Relaxed crystal structures

Pt3Ag4 (C2/m), relaxed in r2SCAN:
{"group": "C2/m", "cell": {"a": 12.488, "b": 2.805, "c": 6.96, "beta": 110.84}, "sites": [["Pt", "2a", 0, 0, 0], ["Pt", "4i", 0.4306, 0, 0.2715], ["Ag", "4i", 0.1403, 0, 0.4386], ["Ag", "4i", 0.2845, 0, 0.8519]]}

Pt3Ag4 (R-3m), relaxed in r2SCAN:
{"group": "R-3m", "cell": {"a": 2.801, "c": 49.861}, "sites": [["Pt", "3a", 0, 0, 0], ["Pt", "6c", 0, 0, 0.4283], ["Ag", "6c", 0, 0, 0.1426], ["Ag", "6c", 0, 0, 0.2859]]}

MoPd8 (I4/mmm), relaxed in r2SCAN:
{"group": "I4/mmm", "cell": {"a": 8.267, "c": 3.914}, "sites": [["Mo", "2a", 0, 0, 0], ["Pd", "8h", 0.3378, 0.3378, 0], ["Pd", "8i", 0.3281, 0, 0]]}
